Relaxed structures from a DFT study of gaseous ZrCp2Cl; name: chlorobis(cyclopentadienyl)zirconium

They can include metastable forms and fragments. An ion may have rearranged or come apart. Learned potentials proposed many of the starting structures.

The neutral form of ZrCp2Cl (10 C, 1 Cl, 10 H and 1 Zr atoms, doublet), relaxed in ωB97X-D3(BJ):
22
pbc="F F F"
Zr -0.501 0.199 -0.331
C 0.911 2.027 -1.296
C 1.791 1.053 -0.756
C 1.6 1.035 0.653
C 0.585 1.977 0.981
C 0.172 2.594 -0.233
H 0.79 2.266 -2.353
H 2.506 0.451 -1.318
H 2.144 0.415 1.364
H 0.234 2.224 1.983
H -0.617 3.338 -0.336
C -0.636 -1.501 1.478
C 0.446 -1.866 0.632
C -0.078 -2.204 -0.647
C -1.493 -2.065 -0.575
C -1.833 -1.636 0.728
H -0.563 -1.198 2.523
H 1.497 -1.894 0.914
H 0.492 -2.559 -1.505
H -2.194 -2.218 -1.395
H -2.839 -1.406 1.08
Cl -2.413 0.969 -1.593

The cation of ZrCp2Cl (10 C, 1 Cl, 10 H and 1 Zr atoms, charge +1, singlet), relaxed in ωB97X-D3(BJ):
22
pbc="F F F"
Zr -0.552 0.232 -0.246
C 0.941 1.872 -1.307
C 1.759 0.935 -0.611
C 1.512 1.093 0.78
C 0.525 2.1 0.936
C 0.183 2.593 -0.354
H 0.899 2.01 -2.39
H 2.482 0.253 -1.062
H 2 0.546 1.587
H 0.117 2.456 1.885
H -0.55 3.369 -0.573
C -0.538 -1.558 1.419
C 0.505 -1.872 0.51
C -0.079 -2.119 -0.758
C -1.496 -2.016 -0.62
C -1.778 -1.669 0.719
H -0.417 -1.331 2.48
H 1.57 -1.907 0.74
H 0.458 -2.391 -1.67
H -2.233 -2.152 -1.412
H -2.772 -1.497 1.137
Cl -2.535 1.054 -1.189

The anion of ZrCp2Cl (10 C, 1 Cl, 10 H and 1 Zr atoms, charge -1, singlet), relaxed in ωB97X-D3(BJ):
22
pbc="F F F"
Zr -0.456 0.183 -0.288
C 0.797 2.126 -1.298
C 1.699 1.06 -1.006
C 1.694 0.912 0.428
C 0.766 1.857 0.995
C 0.239 2.603 -0.1
H 0.502 2.448 -2.298
H 2.361 0.564 -1.714
H 2.344 0.25 0.995
H 0.603 2.063 2.052
H -0.554 3.35 -0.033
C -0.874 -1.39 1.526
C 0.357 -1.736 0.861
C 0.06 -2.191 -0.473
C -1.36 -2.153 -0.599
C -1.919 -1.673 0.598
H -0.998 -1.106 2.57
H 1.344 -1.734 1.322
H 0.76 -2.614 -1.193
H -1.919 -2.356 -1.514
H -2.976 -1.45 0.749
Cl -2.469 0.987 -1.579
